Relaxed structures from a DFT study of the etch step (*O)3SiF + CF3(g) → (*O)2SiF• + *OCF3 (CF3• breaking the Si-O back bond, from the O side) on α-cristobalite SiO2(101) with 4.9 F per nm²

They can include metastable forms and reference structures, such as a clean host or a free molecule. Learned potentials proposed many of the starting structures, and made any amorphous part.

A slab (CF11H8O56Si32, net moment 1 μB), relaxed in r2SCAN+rVV10 with the first 40 atoms held:
108
Lattice="12.8567 0 0 -2.0524 12.6918 0 0 0 22.5" pbc="T T F"
H 7.08 2.814 6
H 3.353 5.987 6
H -0.375 9.16 6
H 8.755 12.333 6
H 1.73 0.184 6.474
H 10.859 3.357 6.474
H 7.132 6.53 6.474
H 3.405 9.703 6.474
O 5.86 1.102 7.332
O 2.133 4.275 7.332
O 11.262 7.448 7.332
O 7.535 10.621 7.332
Si 6.589 2.542 7.355
Si 2.862 5.715 7.355
Si -0.866 8.888 7.355
Si 8.264 12.061 7.355
Si 2.254 0.295 7.843
O 9.267 0.518 7.774
Si 11.383 3.467 7.843
O 5.539 3.691 7.774
Si 7.656 6.64 7.843
O 1.812 6.864 7.774
Si 3.929 9.813 7.843
O 10.941 10.037 7.774
O 0 2.816 7.898
O 9.129 5.989 7.898
O 5.402 9.162 7.898
O 1.675 12.335 7.898
Si 5.232 0.017 8.345
O 2.383 1.84 8.29
Si 1.505 3.19 8.345
O 11.512 5.013 8.29
Si 10.634 6.363 8.345
O 7.785 8.186 8.29
Si 6.907 9.536 8.345
O 4.058 11.358 8.29
O 7.806 2.577 8.414
O 4.078 5.75 8.414
O 0.351 8.923 8.414
O 9.481 12.096 8.414
Si 9.104 1.719 8.845
Si 5.377 4.892 8.845
Si 1.649 8.065 8.845
Si 10.779 11.238 8.845
O 10.408 2.673 8.865
O 6.68 5.847 8.865
O 2.953 9.02 8.866
O -0.774 12.193 8.865
O 5.263 0.646 9.833
O 1.537 3.82 9.833
O 10.666 6.992 9.833
O 6.932 10.165 9.834
O 8.901 1.125 10.329
O 5.176 4.299 10.331
O 1.447 7.47 10.331
O 10.578 10.642 10.33
Si 4.714 0.362 11.322
O 0.252 2.098 11.313
Si 0.986 3.537 11.322
O 9.384 5.266 11.311
Si 10.115 6.706 11.322
O 5.648 8.441 11.313
Si 6.383 9.88 11.324
O 1.925 11.616 11.314
O 3.661 1.511 11.739
O -0.062 4.689 11.739
O 9.066 7.858 11.738
O 5.331 11.027 11.749
Si 9.517 1.267 11.818
Si 5.791 4.447 11.82
Si 2.059 7.617 11.821
Si -1.667 10.789 11.82
O 10.991 0.613 11.874
O 7.263 3.794 11.883
O 3.53 6.957 11.885
O -0.195 10.131 11.884
O 9.655 2.817 12.247
O 5.927 5.997 12.248
O 2.204 9.169 12.243
O -1.522 12.341 12.241
Si 12.496 0.986 12.303
Si 8.771 4.158 12.308
Si 5.036 7.332 12.309
Si 1.313 10.505 12.306
O 5.931 0.405 12.38
O 2.201 3.575 12.383
O 11.33 6.748 12.383
O 7.601 9.918 12.381
O 8.547 0.474 12.824
Si 3.504 2.723 12.793
O 4.81 3.66 12.825
Si -0.224 5.898 12.798
O 1.078 6.84 12.832
Si 8.905 9.068 12.795
O 10.208 10.01 12.829
Si 5.179 12.244 12.801
F 12.526 1.557 13.766
F 8.82 4.74 13.767
F 5.068 7.908 13.771
F 1.347 11.078 13.769
F 3.303 2.146 14.236
F -0.431 5.314 14.236
F 8.698 8.487 14.235
F 4.964 11.674 14.244
F 7.14 2.339 14.629
F 6.346 4.246 15.329
C 6.303 2.935 15.473
F 6.551 2.577 16.713

A slab (CF11H8O56Si32, net moment 1 μB), relaxed in r2SCAN+rVV10 with the first 40 atoms held:
108
Lattice="12.8567 0 0 -2.0524 12.6918 0 0 0 22.5" pbc="T T F"
H 7.08 2.814 6
H 3.353 5.987 6
H -0.375 9.16 6
H 8.755 12.333 6
H 1.73 0.184 6.474
H 10.859 3.357 6.474
H 7.132 6.53 6.474
H 3.405 9.703 6.474
O 5.86 1.102 7.332
O 2.133 4.275 7.332
O 11.262 7.448 7.332
O 7.535 10.621 7.332
Si 6.589 2.542 7.355
Si 2.862 5.715 7.355
Si -0.866 8.888 7.355
Si 8.264 12.061 7.355
Si 2.254 0.295 7.843
O 9.267 0.518 7.774
Si 11.383 3.467 7.843
O 5.539 3.691 7.774
Si 7.656 6.64 7.843
O 1.812 6.864 7.774
Si 3.929 9.813 7.843
O 10.941 10.037 7.774
O 0 2.816 7.898
O 9.129 5.989 7.898
O 5.402 9.162 7.898
O 1.675 12.335 7.898
Si 5.232 0.017 8.345
O 2.383 1.84 8.29
Si 1.505 3.19 8.345
O 11.512 5.013 8.29
Si 10.634 6.363 8.345
O 7.785 8.186 8.29
Si 6.907 9.536 8.345
O 4.058 11.358 8.29
O 7.806 2.577 8.414
O 4.078 5.75 8.414
O 0.351 8.923 8.414
O 9.481 12.096 8.414
Si 9.104 1.719 8.845
Si 5.376 4.891 8.845
Si 1.649 8.065 8.845
Si 10.779 11.238 8.845
O 10.407 2.674 8.865
O 6.68 5.847 8.865
O 2.953 9.019 8.865
O -0.774 12.193 8.865
O 5.263 0.647 9.833
O 1.537 3.821 9.832
O 10.665 6.994 9.832
O 6.936 10.161 9.835
O 8.905 1.125 10.331
O 5.176 4.295 10.33
O 1.442 7.471 10.329
O 10.58 10.644 10.331
Si 4.709 0.377 11.323
O 0.237 2.116 11.317
Si 0.981 3.55 11.322
O 9.362 5.292 11.318
Si 10.11 6.724 11.323
O 5.635 8.464 11.335
Si 6.383 9.896 11.327
O 1.917 11.632 11.322
O 3.664 1.535 11.73
O -0.061 4.71 11.729
O 9.07 7.887 11.731
O 5.344 11.06 11.732
Si 9.516 1.285 11.82
Si 5.786 4.451 11.82
Si 2.056 7.625 11.818
Si -1.664 10.802 11.82
O 10.985 0.621 11.89
O 7.256 3.791 11.89
O 3.524 6.958 11.877
O -0.195 10.14 11.891
O 9.663 2.84 12.228
O 5.931 6.007 12.228
O 2.207 9.179 12.23
O -1.519 12.357 12.23
Si 12.493 0.997 12.308
Si 8.764 4.171 12.307
Si 5.029 7.334 12.307
Si 1.314 10.513 12.31
O 5.924 0.42 12.383
O 2.195 3.587 12.384
O 11.323 6.759 12.385
O 7.598 9.936 12.388
O 8.531 0.519 12.835
Si 3.5 2.738 12.795
O 4.801 3.683 12.833
Si -0.228 5.912 12.796
O 1.072 6.857 12.834
Si 8.907 9.09 12.795
O 10.206 10.035 12.834
Si 5.178 12.266 12.794
F 12.533 1.562 13.774
F 8.802 4.734 13.774
F 5.047 7.879 13.782
F 1.354 11.074 13.777
F 3.293 2.147 14.23
F -0.434 5.32 14.23
F 8.702 8.5 14.232
F 4.972 11.676 14.231
C 6.266 9.463 15.901
F 5.013 9.65 16.264
F 7.031 10.472 16.28
F 6.726 8.316 16.365

A slab (CF11H8O56Si32, net moment 1 μB), relaxed in r2SCAN+rVV10 with the first 40 atoms held:
108
Lattice="12.8567 0 0 -2.0524 12.6918 0 0 0 22.5" pbc="T T F"
H 7.08 2.814 6
H 3.353 5.987 6
H -0.375 9.16 6
H 8.755 12.333 6
H 1.73 0.184 6.474
H 10.859 3.357 6.474
H 7.132 6.53 6.474
H 3.405 9.703 6.474
O 5.86 1.102 7.332
O 2.133 4.275 7.332
O 11.262 7.448 7.332
O 7.535 10.621 7.332
Si 6.589 2.542 7.355
Si 2.862 5.715 7.355
Si -0.866 8.888 7.355
Si 8.264 12.061 7.355
Si 2.254 0.295 7.843
O 9.267 0.518 7.774
Si 11.383 3.467 7.843
O 5.539 3.691 7.774
Si 7.656 6.64 7.843
O 1.812 6.864 7.774
Si 3.929 9.813 7.843
O 10.941 10.037 7.774
O 0 2.816 7.898
O 9.129 5.989 7.898
O 5.402 9.162 7.898
O 1.675 12.335 7.898
Si 5.232 0.017 8.345
O 2.383 1.84 8.29
Si 1.505 3.19 8.345
O 11.512 5.013 8.29
Si 10.634 6.363 8.345
O 7.785 8.186 8.29
Si 6.907 9.536 8.345
O 4.058 11.358 8.29
O 7.806 2.577 8.414
O 4.078 5.75 8.414
O 0.351 8.923 8.414
O 9.481 12.096 8.414
Si 9.104 1.719 8.845
Si 5.376 4.891 8.845
Si 1.649 8.065 8.845
Si 10.779 11.238 8.845
O 10.408 2.674 8.865
O 6.68 5.847 8.866
O 2.953 9.02 8.865
O -0.774 12.192 8.865
O 5.266 0.649 9.832
O 1.535 3.815 9.835
O 10.659 6.993 9.834
O 6.938 10.165 9.833
O 8.904 1.126 10.331
O 5.175 4.296 10.331
O 1.449 7.469 10.329
O 10.576 10.644 10.329
Si 4.717 0.364 11.322
O 0.26 2.087 11.318
Si 0.988 3.529 11.325
O 9.382 5.262 11.308
Si 10.112 6.703 11.324
O 5.659 8.442 11.319
Si 6.395 9.88 11.325
O 1.936 11.615 11.312
O 3.667 1.513 11.741
O -0.063 4.679 11.742
O 5.341 11.028 11.743
Si 9.52 1.272 11.819
Si 5.789 4.442 11.82
Si 2.064 7.614 11.818
O 9.054 7.842 11.753
Si -1.66 10.78 11.816
O 10.991 0.617 11.88
O 7.26 3.782 11.881
O 3.536 6.956 11.879
O -0.183 10.132 11.864
O 5.933 5.993 12.243
O 2.21 9.166 12.242
Si 12.498 0.979 12.313
O 9.657 2.821 12.25
Si 8.767 4.157 12.306
Si 5.043 7.329 12.307
Si 1.32 10.503 12.3
O -1.528 12.329 12.254
O 5.934 0.405 12.38
O 2.205 3.574 12.383
O 11.331 6.742 12.379
O 7.616 9.926 12.378
O 8.541 0.485 12.827
Si 3.506 2.723 12.799
O 4.81 3.663 12.832
Si -0.222 5.893 12.796
O 1.082 6.834 12.827
Si 8.911 9.065 12.801
O 10.235 9.973 12.819
Si 5.181 12.242 12.795
F 12.537 1.561 13.772
F 8.796 4.737 13.766
F 5.071 7.899 13.771
F 1.346 11.074 13.764
F 3.298 2.14 14.237
F -0.43 5.316 14.236
F 8.691 8.504 14.246
F 4.971 11.667 14.238
F 8.921 11.776 14.635
F 10.037 0.886 15.427
C 7.938 12.261 15.388
F 7.968 11.739 16.593

A slab (CF11H8O56Si32, net moment 1 μB), relaxed in r2SCAN+rVV10 with the first 40 atoms held:
108
Lattice="12.8567 0 0 -2.0524 12.6918 0 0 0 22.5" pbc="T T F"
H 7.08 2.814 6
H 3.353 5.987 6
H -0.375 9.16 6
H 8.755 12.333 6
H 1.73 0.184 6.474
H 10.859 3.357 6.474
H 7.132 6.53 6.474
H 3.405 9.703 6.474
O 5.86 1.102 7.332
O 2.133 4.275 7.332
O 11.262 7.448 7.332
O 7.535 10.621 7.332
Si 6.589 2.542 7.355
Si 2.862 5.715 7.355
Si -0.866 8.888 7.355
Si 8.264 12.061 7.355
Si 2.254 0.295 7.843
O 9.267 0.518 7.774
Si 11.383 3.467 7.843
O 5.539 3.691 7.774
Si 7.656 6.64 7.843
O 1.812 6.864 7.774
Si 3.929 9.813 7.843
O 10.941 10.037 7.774
O 0 2.816 7.898
O 9.129 5.989 7.898
O 5.402 9.162 7.898
O 1.675 12.335 7.898
Si 5.232 0.017 8.345
O 2.383 1.84 8.29
Si 1.505 3.19 8.345
O 11.512 5.013 8.29
Si 10.634 6.363 8.345
O 7.785 8.186 8.29
Si 6.907 9.536 8.345
O 4.058 11.358 8.29
O 7.806 2.577 8.414
O 4.078 5.75 8.414
O 0.351 8.923 8.414
O 9.481 12.096 8.414
Si 9.104 1.719 8.845
Si 5.376 4.892 8.845
Si 1.649 8.065 8.844
Si 10.779 11.237 8.845
O 10.408 2.674 8.865
O 6.68 5.846 8.865
O 2.953 9.02 8.865
O -0.774 12.193 8.865
O 5.259 0.646 9.834
O 1.535 3.819 9.833
O 10.667 6.991 9.834
O 6.938 10.164 9.834
O 8.903 1.124 10.33
O 5.174 4.296 10.329
O 1.448 7.472 10.329
O 10.578 10.643 10.331
Si 4.705 0.368 11.324
O 0.241 2.103 11.314
Si 0.981 3.539 11.322
O 9.363 5.278 11.308
Si 10.108 6.712 11.322
O 5.646 8.45 11.317
Si 6.385 9.887 11.323
O 1.912 11.624 11.316
O 3.658 1.522 11.74
O -0.069 4.692 11.734
O 9.065 7.871 11.732
O 5.339 11.044 11.733
Si 9.512 1.276 11.82
Si 5.784 4.445 11.82
Si 2.058 7.624 11.819
Si -1.67 10.794 11.822
O 10.982 0.615 11.89
O 7.255 3.785 11.886
O 3.53 6.967 11.882
O -0.2 10.133 11.891
O 9.657 2.83 12.236
O 5.928 5.998 12.238
O 2.202 9.176 12.24
O -1.526 12.347 12.24
Si 12.491 0.99 12.307
Si 8.762 4.163 12.303
Si 5.037 7.334 12.305
Si 1.308 10.509 12.309
O 5.92 0.405 12.384
O 2.194 3.58 12.384
O 11.316 6.742 12.39
O 7.598 9.926 12.385
O 8.527 0.504 12.831
Si 3.498 2.732 12.799
O 4.805 3.666 12.83
Si -0.228 5.9 12.793
O 1.068 6.848 12.82
Si 8.902 9.076 12.796
O 10.203 10.019 12.833
Si 5.174 12.25 12.795
F 12.529 1.561 13.771
F 8.801 4.735 13.767
F 5.083 7.903 13.771
F 1.345 11.079 13.774
F 3.289 2.151 14.239
F -0.417 5.319 14.236
F 8.696 8.487 14.232
F 4.97 11.662 14.232
F 3.352 5.659 14.65
F 2.604 7.613 15.267
C 3.086 6.455 15.679
F 4.145 6.616 16.439

A slab (CF11H8O56Si32, net moment 1 μB), relaxed in r2SCAN+rVV10 with the first 40 atoms held:
108
Lattice="12.8567 0 0 -2.0524 12.6918 0 0 0 22.5" pbc="T T F"
H 7.08 2.814 6
H 3.353 5.987 6
H -0.375 9.16 6
H 8.755 12.333 6
H 1.73 0.184 6.474
H 10.859 3.357 6.474
H 7.132 6.53 6.474
H 3.405 9.703 6.474
O 5.86 1.102 7.332
O 2.133 4.275 7.332
O 11.262 7.448 7.332
O 7.535 10.621 7.332
Si 6.589 2.542 7.355
Si 2.862 5.715 7.355
Si -0.866 8.888 7.355
Si 8.264 12.061 7.355
Si 2.254 0.295 7.843
O 9.267 0.518 7.774
Si 11.383 3.467 7.843
O 5.539 3.691 7.774
Si 7.656 6.64 7.843
O 1.812 6.864 7.774
Si 3.929 9.813 7.843
O 10.941 10.037 7.774
O 0 2.816 7.898
O 9.129 5.989 7.898
O 5.402 9.162 7.898
O 1.675 12.335 7.898
Si 5.232 0.017 8.345
O 2.383 1.84 8.29
Si 1.505 3.19 8.345
O 11.512 5.013 8.29
Si 10.634 6.363 8.345
O 7.785 8.186 8.29
Si 6.907 9.536 8.345
O 4.058 11.358 8.29
O 7.806 2.577 8.414
O 4.078 5.75 8.414
O 0.351 8.923 8.414
O 9.481 12.096 8.414
Si 9.104 1.719 8.846
Si 5.377 4.892 8.845
Si 1.649 8.065 8.845
Si 10.778 11.238 8.845
O 10.408 2.673 8.865
O 6.68 5.847 8.865
O 2.953 9.02 8.865
O -0.774 12.192 8.865
O 5.263 0.643 9.835
O 1.535 3.815 9.835
O 10.665 6.995 9.832
O 6.939 10.164 9.833
O 8.9 1.129 10.333
O 5.177 4.3 10.33
O 1.445 7.471 10.33
O 10.575 10.644 10.33
Si 4.696 0.372 11.32
O 0.216 2.113 11.31
Si 0.968 3.543 11.321
O 9.356 5.284 11.3
Si 10.101 6.718 11.317
O 5.621 8.463 11.312
Si 6.374 9.892 11.319
O 1.892 11.633 11.312
O 3.659 1.538 11.723
O -0.071 4.709 11.723
O 9.058 7.879 11.725
O 5.335 11.06 11.717
Si 9.5 1.286 11.827
Si 5.778 4.46 11.824
Si 2.048 7.628 11.823
Si -1.681 10.8 11.823
O 10.967 0.619 11.905
O 7.247 3.799 11.903
O 3.517 6.966 11.9
O -0.212 10.137 11.901
O 9.646 2.839 12.243
O 5.923 6.015 12.234
O 2.193 9.183 12.233
O -1.537 12.356 12.234
Si 12.478 0.997 12.309
Si 8.757 4.178 12.308
Si 5.026 7.346 12.309
Si 1.298 10.516 12.309
O 5.901 0.4 12.394
O 2.172 3.571 12.394
O 11.308 6.752 12.387
O 7.581 9.923 12.389
O 8.507 0.518 12.835
Si 3.49 2.738 12.792
O 4.779 3.696 12.827
Si -0.238 5.908 12.793
O 1.058 6.859 12.832
Si 8.891 9.079 12.794
O 10.186 10.031 12.832
Si 5.164 12.252 12.793
F 12.528 1.568 13.772
F 8.82 4.77 13.763
F 5.071 7.917 13.772
F 1.346 11.085 13.773
F 3.306 2.139 14.228
F -0.439 5.312 14.227
F 8.69 8.484 14.228
F 4.971 11.637 14.222
F 6.873 2.977 14.874
C 6.827 1.75 15.372
F 7.987 1.41 15.898
F 5.845 1.621 16.234

A slab (CF11H8O56Si32, net moment 1 μB), relaxed in r2SCAN+rVV10 with the first 40 atoms held:
108
Lattice="12.8567 0 0 -2.0524 12.6918 0 0 0 22.5" pbc="T T F"
H 7.08 2.814 6
H 3.353 5.987 6
H -0.375 9.16 6
H 8.755 12.333 6
H 1.73 0.184 6.474
H 10.859 3.357 6.474
H 7.132 6.53 6.474
H 3.405 9.703 6.474
O 5.86 1.102 7.332
O 2.133 4.275 7.332
O 11.262 7.448 7.332
O 7.535 10.621 7.332
Si 6.589 2.542 7.355
Si 2.862 5.715 7.355
Si -0.866 8.888 7.355
Si 8.264 12.061 7.355
Si 2.254 0.295 7.843
O 9.267 0.518 7.774
Si 11.383 3.467 7.843
O 5.539 3.691 7.774
Si 7.656 6.64 7.843
O 1.812 6.864 7.774
Si 3.929 9.813 7.843
O 10.941 10.037 7.774
O 0 2.816 7.898
O 9.129 5.989 7.898
O 5.402 9.162 7.898
O 1.675 12.335 7.898
Si 5.232 0.017 8.345
O 2.383 1.84 8.29
Si 1.505 3.19 8.345
O 11.512 5.013 8.29
Si 10.634 6.363 8.345
O 7.785 8.186 8.29
Si 6.907 9.536 8.345
O 4.058 11.358 8.29
O 7.806 2.577 8.414
O 4.078 5.75 8.414
O 0.351 8.923 8.414
O 9.481 12.096 8.414
Si 5.376 4.892 8.846
Si 1.648 8.062 8.842
Si 10.775 11.237 8.844
Si 9.099 1.711 8.853
O 10.405 2.666 8.862
O 6.68 5.846 8.863
O 2.952 9.02 8.867
O -0.776 12.19 8.864
O 5.236 0.632 9.843
O 1.562 3.868 9.81
O 10.7 7.032 9.814
O 6.952 10.165 9.833
O 5.182 4.303 10.335
O 1.444 7.444 10.317
O 10.54 10.656 10.33
O 8.917 1.108 10.353
O 1.699 11.668 11.235
Si 4.587 0.37 11.298
O 0.32 2.163 11.292
Si 1.017 3.617 11.304
O 9.214 5.488 11.265
Si 10.1 6.833 11.295
O 5.643 8.452 11.303
Si 6.372 9.9 11.312
O 3.615 1.597 11.678
O -0.06 4.748 11.7
O 9.141 8.065 11.673
O 5.327 11.068 11.678
Si 9.626 1.445 11.762
Si 5.796 4.456 11.825
Si 2.03 7.637 11.81
Si -1.709 10.836 11.816
O 11.062 0.728 11.877
O 9.788 3.041 11.922
O 7.276 3.814 11.891
O 3.508 6.999 11.912
O -0.292 10.071 11.9
Si 8.786 4.267 12.211
O 5.909 6.012 12.248
O 2.137 9.207 12.168
O -1.458 12.392 12.162
Si 12.589 1.048 12.285
Si 5.027 7.353 12.306
Si 1.211 10.518 12.262
O 5.734 0.245 12.439
O 2.226 3.689 12.371
O 11.285 6.762 12.385
O 7.538 9.961 12.419
Si 3.493 2.777 12.776
O 4.829 3.666 12.84
Si -0.252 5.931 12.783
O 1.04 6.888 12.834
Si 8.886 9.182 12.808
O 10.125 10.203 12.883
Si 4.324 11.498 12.882
O 8.679 0.881 12.986
F 8.913 4.707 13.713
F 1.239 11.096 13.727
F -0.17 1.586 13.756
F 5.077 7.945 13.764
F 3.251 2.158 14.193
F -0.453 5.317 14.209
F 8.714 8.503 14.208
C 9.055 0.965 14.287
F 5.07 11.601 14.265
F 9.978 1.933 14.474
F 7.548 12.514 14.704
F 8.011 1.258 15.046

A slab (CF11H8O56Si32, net moment 1 μB), relaxed in r2SCAN+rVV10 with the first 40 atoms held:
108
Lattice="12.8567 0 0 -2.0524 12.6918 0 0 0 22.5" pbc="T T F"
H 7.08 2.814 6
H 3.353 5.987 6
H -0.375 9.16 6
H 8.755 12.333 6
H 1.73 0.184 6.474
H 10.859 3.357 6.474
H 7.132 6.53 6.474
H 3.405 9.703 6.474
O 5.86 1.102 7.332
O 2.133 4.275 7.332
O 11.262 7.448 7.332
O 7.535 10.621 7.332
Si 6.589 2.542 7.355
Si 2.862 5.715 7.355
Si -0.866 8.888 7.355
Si 8.264 12.061 7.355
Si 2.254 0.294 7.843
O 9.266 0.518 7.774
Si 11.383 3.467 7.843
O 5.539 3.691 7.774
Si 7.656 6.64 7.843
O 1.812 6.864 7.774
Si 3.929 9.813 7.843
O 10.942 10.037 7.774
O 0 2.816 7.898
O 9.129 5.989 7.898
O 5.402 9.162 7.898
O 1.675 12.335 7.898
Si 5.232 0.017 8.345
O 2.383 1.84 8.29
Si 1.505 3.19 8.345
O 11.512 5.013 8.29
Si 10.634 6.363 8.345
O 7.785 8.186 8.29
Si 6.907 9.536 8.345
O 4.058 11.358 8.29
O 7.806 2.577 8.414
O 4.078 5.75 8.414
O 0.351 8.923 8.414
O 9.48 12.096 8.414
Si 9.101 1.713 8.848
Si 5.375 4.892 8.846
Si 1.649 8.062 8.846
Si 10.774 11.237 8.843
O 10.406 2.667 8.863
O 6.68 5.845 8.864
O 2.952 9.019 8.866
O -0.776 12.189 8.865
O 5.244 0.618 9.848
O 1.566 3.874 9.807
O 10.699 7.037 9.812
O 6.939 10.168 9.831
O 5.185 4.291 10.332
O 1.458 7.445 10.324
O 10.519 10.659 10.325
O 8.933 1.121 10.356
Si 4.637 0.349 11.323
O 0.363 2.153 11.297
Si 1.045 3.614 11.307
O 9.215 5.504 11.272
Si 10.109 6.844 11.296
O 5.675 8.437 11.321
Si 6.362 9.903 11.313
O 1.776 11.638 11.299
Si 9.674 1.473 11.741
O 3.637 1.56 11.701
O -0.045 4.728 11.716
O 9.15 8.075 11.679
O 5.282 11.038 11.678
Si 5.813 4.438 11.816
Si 2.046 7.633 11.821
O -0.281 10.055 11.824
Si -1.695 10.824 11.797
O 11.096 0.738 11.864
O 9.827 3.064 11.92
O 7.298 3.799 11.865
O 3.527 6.999 11.918
O -1.43 12.378 12.15
Si 8.797 4.272 12.204
O 5.925 5.991 12.24
O 2.136 9.193 12.202
Si 12.627 1.036 12.281
Si 5.049 7.338 12.318
Si 1.203 10.495 12.283
O 5.801 0.29 12.442
O 2.267 3.685 12.357
O 11.302 6.76 12.376
O 7.549 9.996 12.404
Si 3.52 2.758 12.777
O 4.865 3.636 12.837
Si -0.241 5.923 12.786
O 1.059 6.866 12.837
Si 8.89 9.203 12.801
O 10.145 10.204 12.881
O 8.722 0.917 12.975
Si 4.686 11.773 13.013
F 8.904 4.692 13.714
F 3.745 10.715 13.743
F 1.101 11.063 13.744
F -0.149 1.561 13.758
F 5.119 7.898 13.784
F 3.262 2.168 14.204
F -0.461 5.32 14.214
F 8.698 8.537 14.206
C 9.097 0.928 14.278
F 9.989 1.897 14.528
F 7.602 12.457 14.625
F 8.034 1.136 15.047

A slab (CF11H8O56Si32, net moment 1 μB), relaxed in r2SCAN+rVV10 with the first 40 atoms held:
108
Lattice="12.8567 0 0 -2.0524 12.6918 0 0 0 22.5" pbc="T T F"
H 7.08 2.814 6
H 3.353 5.987 6
H -0.375 9.16 6
H 8.755 12.333 6
H 1.73 0.184 6.474
H 10.859 3.357 6.474
H 7.132 6.53 6.474
H 3.405 9.703 6.474
O 5.86 1.102 7.332
O 2.133 4.275 7.332
O 11.262 7.448 7.332
O 7.535 10.621 7.332
Si 6.589 2.542 7.355
Si 2.862 5.715 7.355
Si -0.866 8.888 7.355
Si 8.264 12.061 7.355
Si 2.254 0.295 7.843
O 9.267 0.518 7.774
Si 11.383 3.467 7.843
O 5.539 3.691 7.774
Si 7.656 6.64 7.843
O 1.812 6.864 7.774
Si 3.929 9.813 7.843
O 10.941 10.037 7.774
O 0 2.816 7.898
O 9.129 5.989 7.898
O 5.402 9.162 7.898
O 1.675 12.335 7.898
Si 5.232 0.017 8.345
O 2.383 1.84 8.29
Si 1.505 3.19 8.345
O 11.512 5.013 8.29
Si 10.634 6.363 8.345
O 7.785 8.186 8.29
Si 6.907 9.536 8.345
O 4.058 11.358 8.29
O 7.806 2.577 8.414
O 4.078 5.75 8.414
O 0.351 8.923 8.414
O 9.481 12.096 8.414
Si 9.102 1.717 8.839
O 10.402 2.672 8.846
Si 5.373 4.885 8.846
Si 1.656 8.065 8.838
Si 10.78 11.239 8.846
O 6.673 5.849 8.867
O 2.949 9.034 8.863
O -0.772 12.192 8.861
O 5.281 0.686 9.817
O 1.539 3.811 9.838
O 10.694 7.005 9.82
O 6.817 10.133 9.865
O 8.922 1.101 10.318
O 5.16 4.222 10.299
O 1.55 7.428 10.312
O 10.599 10.679 10.35
O -0.139 2.276 11.145
Si 4.744 0.448 11.317
Si 0.803 3.583 11.257
Si 10.585 7.038 11.423
Si 6.665 9.812 11.437
O 2.229 11.611 11.414
O 3.529 1.478 11.626
O -0.036 4.892 11.648
O 3.884 7.163 11.56
Si 2.336 7.604 11.717
O 6.278 8.258 11.655
O -0.038 10.388 11.696
Si 9.542 1.52 11.755
O 9.899 3.094 11.771
Si 5.597 4.227 11.849
O 9.508 8.152 11.823
Si -1.515 11.007 11.758
O 10.871 0.652 12.05
O 10.134 5.632 12.03
O -1.478 12.598 12.019
O 6.798 3.157 12.099
Si 9.061 4.443 12.137
O -0.843 7.326 12.134
Si 12.402 1.124 12.233
O 6.027 5.727 12.249
O 2.229 9.13 12.196
O 8.018 10.204 12.2
O 5.5 10.75 12.158
Si 5.304 7.165 12.328
Si 1.448 10.52 12.292
O 5.893 0.711 12.407
O 1.855 3.331 12.447
Si 0.088 6.118 12.693
Si 3.238 2.6 12.76
O 4.384 3.73 12.781
O 1.613 6.634 12.786
Si 9.229 9.365 12.837
O 8.429 1.264 12.885
Si 6.921 1.79 12.997
O 10.518 10.313 12.959
C 5.292 10.702 13.498
F -0.258 1.694 13.684
F 8.644 4.356 13.67
F 5.039 7.484 13.84
F 4.043 10.313 13.759
F 1.354 10.992 13.787
F -0.369 5.665 14.119
F 6.122 9.842 14.115
F 5.471 11.881 14.082
F 3.173 1.918 14.166
F 8.855 8.821 14.256
F 6.561 2.082 14.488

A slab (CF11H8O56Si32, net moment 1 μB), relaxed in r2SCAN+rVV10 with the first 40 atoms held:
108
Lattice="12.8567 0 0 -2.0524 12.6918 0 0 0 22.5" pbc="T T F"
H 7.08 2.814 6
H 3.353 5.987 6
H -0.375 9.16 6
H 8.755 12.333 6
H 1.73 0.184 6.474
H 10.859 3.357 6.474
H 7.132 6.53 6.474
H 3.405 9.703 6.474
O 5.86 1.102 7.332
O 2.133 4.275 7.332
O 11.262 7.448 7.332
O 7.535 10.621 7.332
Si 6.589 2.542 7.355
Si 2.862 5.715 7.355
Si -0.866 8.888 7.355
Si 8.264 12.061 7.355
Si 2.254 0.295 7.843
O 9.267 0.518 7.774
Si 11.383 3.467 7.843
O 5.539 3.691 7.774
Si 7.656 6.64 7.843
O 1.812 6.864 7.774
Si 3.929 9.813 7.843
O 10.941 10.037 7.774
O 0 2.816 7.898
O 9.129 5.989 7.898
O 5.402 9.162 7.898
O 1.675 12.335 7.898
Si 5.232 0.017 8.345
O 2.383 1.84 8.29
Si 1.505 3.19 8.345
O 11.512 5.013 8.29
Si 10.634 6.363 8.345
O 7.785 8.186 8.29
Si 6.907 9.536 8.345
O 4.058 11.358 8.29
O 7.806 2.577 8.414
O 4.078 5.75 8.414
O 0.351 8.923 8.414
O 9.481 12.096 8.414
Si 9.102 1.718 8.839
O 10.402 2.672 8.846
Si 5.372 4.885 8.846
Si 1.656 8.065 8.838
Si 10.78 11.239 8.846
O 6.672 5.849 8.867
O 2.949 9.034 8.863
O -0.772 12.192 8.861
O 5.282 0.683 9.818
O 1.538 3.814 9.837
O 10.694 7.002 9.821
O 6.818 10.131 9.866
O 8.925 1.103 10.319
O 5.156 4.222 10.298
O 1.548 7.431 10.313
O 10.599 10.679 10.35
O -0.136 2.275 11.142
Si 4.749 0.445 11.32
Si 0.803 3.584 11.256
Si 10.582 7.042 11.424
Si 6.661 9.808 11.437
O 2.217 11.613 11.413
O 3.545 1.486 11.636
O -0.039 4.891 11.649
O 3.884 7.16 11.555
Si 2.338 7.604 11.716
O 6.279 8.253 11.653
O -0.041 10.377 11.7
Si 9.549 1.523 11.754
O 9.91 3.098 11.767
Si 5.594 4.226 11.848
O 9.511 8.165 11.814
Si -1.514 11.006 11.758
O 10.877 0.652 12.048
O 10.118 5.643 12.037
O -1.47 12.598 12.015
O 6.784 3.144 12.096
Si 9.061 4.44 12.134
O -0.845 7.325 12.136
Si 12.408 1.122 12.23
O 6.035 5.725 12.242
O 2.236 9.131 12.198
O 8.008 10.205 12.209
O 5.488 10.74 12.153
Si 5.305 7.16 12.323
Si 1.445 10.517 12.294
O 5.907 0.688 12.407
O 1.855 3.331 12.445
Si 0.088 6.117 12.693
Si 3.24 2.609 12.765
O 4.377 3.748 12.785
O 1.613 6.634 12.784
Si 9.226 9.369 12.837
O 8.438 1.272 12.886
Si 6.923 1.78 12.996
O 10.511 10.323 12.961
C 5.292 10.708 13.495
F -0.25 1.692 13.681
F 8.636 4.343 13.665
F 5.032 7.47 13.836
F 4.029 10.382 13.769
F 1.348 10.987 13.789
F -0.367 5.664 14.12
F 6.087 9.813 14.108
F 5.536 11.879 14.073
F 3.174 1.929 14.173
F 8.858 8.814 14.254
F 6.561 2.069 14.488
